Relaxed structures from a DFT study of a free-standing (001) film of 6 cation layers cut from tetragonal (P42/nmc) Hf0.5Zr0.5O2; indexed on a 3.6 × 3.6 × 5.2 Å cell, Hf and Zr in alternate planes, bare

They can include metastable forms, forms that only their symmetry keeps from distorting, and reference structures, such as a clean host or a free molecule. Many lattices were held, and may come from another functional. Learned potentials proposed many of the starting structures, and made any amorphous part.

A film (6 Hf, 24 O and 6 Zr atoms), relaxed in r2SCAN+rVV10:
36
Lattice="5.0628 0 0 0 5.0632 0 0 0 29" pbc="T T F"
O 1.201 1.337 7.007
O 3.775 3.823 7.006
Zr 2.489 0.048 7.888
Hf 5.019 2.58 8.001
O 3.726 1.293 8.881
O 1.25 3.869 8.876
O 1.155 1.365 9.617
O 3.811 3.806 9.615
Hf 4.999 0.069 10.592
Zr 2.47 2.6 10.574
O 3.727 1.318 11.58
O 1.214 3.88 11.575
O 1.185 1.336 12.195
O 3.75 3.86 12.194
Zr 2.458 0.058 13.193
Hf 4.989 2.589 13.201
O 3.733 1.33 14.207
O 1.19 3.844 14.205
O 1.189 1.312 14.793
O 3.732 3.861 14.793
Hf 4.988 0.059 15.799
Zr 2.456 2.591 15.806
O 3.737 1.319 16.806
O 1.172 3.857 16.804
O 1.196 1.334 17.423
O 3.71 3.837 17.421
Zr 2.447 0.049 18.426
Hf 4.977 2.58 18.407
O 3.788 1.258 19.385
O 1.132 3.879 19.382
O 1.226 1.319 20.122
O 3.702 3.808 20.119
Hf 4.997 0.031 20.999
Zr 2.467 2.561 21.112
O 3.753 1.274 21.994
O 1.178 3.851 21.992
